Relaxed surfaces of Mg2NaAlSe4 (Pmn21)

Miller indices refer to the conventional cell with roughly a = 8.6 Å, b = 7.3 Å, c = 6.7 Å. A slab's termination, or an adsorbate's site, needn't be the most stable one. Unless it was free, the lattice is the bulk crystal's, which may come from another functional.

A (110) slab (4 Al, 8 Mg, 4 Na and 16 Se atoms), relaxed in r2SCAN:
32
Lattice="6.7956 0 0 0 11.3153 0 0 0 24.9053" pbc="T T F"
Na 3.492 2.505 7.393
Se 0.648 2.754 7.443
Se 4.316 11.18 7.873
Mg 6.661 0.553 8.319
Se 0.861 6.424 8.746
Al 0.151 4.19 9.242
Mg 3.287 6.407 9.314
Se 4.516 4.23 9.434
Se 1.13 10.298 9.852
Al 3.518 10.526 9.967
Se 4.348 8.32 10.517
Mg 0.117 8.051 10.607
Se 0.963 3.405 11.369
Mg 3.53 3.099 11.537
Se 4.138 0.609 11.861
Na 0.252 0.688 11.911
Na 3.65 7.212 12.995
Se 0.74 7.291 13.044
Mg 0.132 4.801 13.368
Se 4.361 4.495 13.536
Mg 3.515 11.165 14.298
Se 0.95 10.895 14.389
Al 0.121 8.689 14.939
Se 4.528 8.917 15.053
Se 1.118 3.67 15.472
Mg 6.685 1.493 15.592
Al 3.549 3.71 15.663
Se 4.258 1.476 16.16
Mg 3.263 7.347 16.587
Se 0.918 8.035 17.032
Se 4.046 5.146 17.463
Na 0.094 5.395 17.512

A (230) slab (10 Al, 20 Mg, 10 Na and 40 Se atoms), relaxed in r2SCAN:
80
Lattice="6.7956 0 0 0 29.9763 0 0 0 25.3471" pbc="T T F"
Se 4.303 8.121 7.526
Na 3.485 10.814 7.484
Se 0.636 11.043 7.539
Se 4.478 0.913 7.639
Se 0.825 3.325 7.603
Mg 6.642 8.743 8.083
Mg 3.272 3.045 8.188
Al 6.67 1.316 8.266
Se 3.973 26.898 9.212
Se 1.117 6.936 9.325
Se 0.878 14.443 9.427
Se 4.327 19.448 9.409
Na 3.595 22.223 9.427
Na 0.031 26.861 9.367
Al 3.511 7.106 9.47
Se 0.958 29.733 9.54
Se 4.315 4.818 9.613
Al 0.159 12.163 9.554
Se 0.725 22.323 9.579
Mg 3.637 29.293 9.641
Mg 0.089 4.638 9.768
Se 4.524 12.186 9.782
Mg 6.687 20.016 9.948
Mg 3.31 14.375 9.981
Se 1.139 18.113 11.103
Al 3.519 18.376 11.308
Se 0.974 11.006 11.505
Mg 0.125 15.782 11.503
Se 4.358 16.091 11.467
Mg 3.552 25.907 11.482
Se 4.142 8.147 11.573
Mg 3.541 10.672 11.64
Al 0.154 23.356 11.634
Na 0.27 8.241 11.674
Se 0.972 25.58 11.727
Se 4.318 0.62 11.772
Mg 0.096 0.73 11.846
Se 4.547 23.489 11.775
Se 0.702 3.308 11.906
Na 3.612 3.346 11.912
Na 0.214 19.377 13.435
Se 4.1 19.415 13.441
Mg 3.494 21.993 13.501
Se 0.92 22.103 13.575
Se 4.37 27.119 13.62
Se 1.149 29.211 13.572
Mg 0.143 12.051 13.707
Na 3.668 14.482 13.673
Al 3.551 29.344 13.713
Mg 3.523 6.941 13.844
Se 4.371 11.717 13.843
Se 0.744 14.576 13.774
Se 0.961 6.632 13.88
Mg 0.154 26.792 13.865
Al 0.122 4.347 14.04
Se 4.537 4.61 14.244
Mg 3.289 2.707 15.4
Mg 6.707 8.348 15.366
Se 1.127 10.537 15.565
Mg 3.487 18.085 15.579
Se 0.917 17.905 15.734
Mg 0.239 23.406 15.706
Se 4.122 0.4 15.768
Al 3.557 10.56 15.793
Se 4.356 22.966 15.807
Na 0.197 0.5 15.92
Se 0.929 3.275 15.938
Se 4.276 8.28 15.92
Al 0.113 15.617 15.877
Se 4.515 15.787 16.022
Na 3.429 25.838 15.98
Se 0.575 25.801 16.135
Al 3.272 21.407 17.081
Mg 6.67 19.678 17.159
Mg 3.244 13.98 17.264
Se 4.223 19.398 17.744
Se 1.08 21.81 17.708
Se 4.034 11.68 17.808
Se 0.905 14.602 17.821
Na 0.087 11.909 17.863

A (010) slab (4 Al, 8 Mg, 4 Na and 16 Se atoms), relaxed in r2SCAN:
32
Lattice="6.7956 0 0 0 8.7914 0 0 0 27.0101" pbc="T T F"
Se 3.899 0 7.258
Na 6.747 0 7.3
Se 4.452 4.396 7.822
Al 6.671 4.396 8.381
Mg 3.593 2.028 8.669
Se 0.933 2.375 8.735
Se 0.933 6.417 8.735
Mg 3.593 6.764 8.669
Se 4.349 1.961 11.168
Mg 0.116 2.172 11.205
Mg 0.116 6.619 11.205
Se 4.349 6.831 11.168
Se 1.141 0 12.057
Al 3.528 0 12.231
Na 3.567 4.396 12.303
Se 0.71 4.396 12.437
Se 4.108 0 14.573
Na 0.169 0 14.707
Al 0.131 4.396 14.779
Se 4.539 4.396 14.953
Mg 3.514 2.223 15.805
Se 0.951 2.435 15.842
Se 0.951 6.356 15.842
Mg 3.514 6.568 15.805
Se 4.331 2.021 18.275
Mg 0.195 2.368 18.341
Mg 0.195 6.423 18.341
Se 4.331 6.77 18.275
Al 3.273 0 18.629
Se 1.054 0 19.188
Na 3.349 4.396 19.71
Se 0.502 4.396 19.752
